Relaxed structures from a DFT study of the aqueous cleavage of the Si-O bond of Si(OH)3-OSiH3 (a cluster model of SiO2) by OH⁻; 2 further explicit waters

They can include metastable forms and fragments. Learned potentials proposed many of the starting structures.

The reactants' complex (11 H, 7 O and 2 Si atoms, charge -1, singlet), relaxed in B3LYP-D4 in a continuum of water:
20
pbc="F F F"
O -0.087 -1.528 -0.046
Si -1.254 -0.573 -0.529
O -2.733 -1.281 -0.291
O -1.209 -0.161 -2.129
O -1.26 0.862 0.314
Si -0.305 1.681 1.366
O 1.256 0.997 -2.586
O 0.064 -2.278 2.48
O 2.303 -0.706 -0.724
H 0.101 -1.454 2.987
H -3.516 -0.764 -0.529
H -0.375 0.297 -2.397
H -0.013 0.863 2.572
H -1.023 2.911 1.777
H 0.982 2.06 0.729
H 1.735 0.449 -1.91
H 2.674 -0.247 0.045
H 1.267 1.898 -2.23
H 1.399 -1.046 -0.42
H -0.005 -1.98 1.522

The products' complex (11 H, 7 O and 2 Si atoms, charge -1, singlet), relaxed in B3LYP-D4 in a continuum of water:
20
pbc="F F F"
O -1.058 -1.636 1.752
Si 0.563 -1.478 1.549
O 1.117 -2.362 0.287
O 1.305 -2.146 2.85
O -0.123 1.14 -0.701
Si 0.066 2.669 -1.186
O 0.672 -0.997 -2.01
O 0.975 0.094 1.399
O -2.375 0.096 0.149
H -1.56 0.543 -0.242
H 1.01 -1.936 -0.606
H 0.998 -1.889 3.731
H 0.643 2.762 -2.563
H -1.226 3.421 -1.218
H 0.982 3.441 -0.292
H -1.623 -1.039 1.19
H 1.48 -0.789 -2.502
H 0.385 -0.128 -1.588
H -2.809 -0.343 -0.597
H 0.577 0.577 0.598

An intermediate (11 H, 7 O and 2 Si atoms, charge -1, singlet), relaxed in B3LYP-D4 in a continuum of water:
20
pbc="F F F"
O 0.393 -0.099 -2.534
Si 0.097 0.045 -0.873
O 0.513 1.518 -0.125
O -0.571 -1.21 0.042
O -1.537 0.658 -1.196
Si -3.037 0.207 -0.769
O 1.713 -0.596 -0.532
O 1.39 1.277 2.512
O 2.568 -1.228 1.923
H -0.363 0.213 -3.052
H -0.225 2.144 -0.157
H 0.089 -1.817 0.405
H -3.255 0.226 0.704
H -3.399 -1.152 -1.26
H -4.004 1.166 -1.372
H 2.422 -0.111 -0.975
H 1.074 1.413 1.589
H 1.814 0.393 2.471
H 2.253 -1.04 0.994
H 2.066 -2.006 2.207
